Relaxed crystal structures

BiAlO3 (Pcca), relaxed in r2SCAN+rVV10:
{"group": "Pcca", "cell": {"a": 5.317, "b": 5.046, "c": 9.825}, "sites": [["Bi", "4e", 0.25, 0.5, 0.1117], ["Al", "4d", 0.25, 0, 0.3546], ["O", "4c", 0, 0.8832, 0.25], ["O", "8f", 0.8922, 0.2644, 0.0552]]}
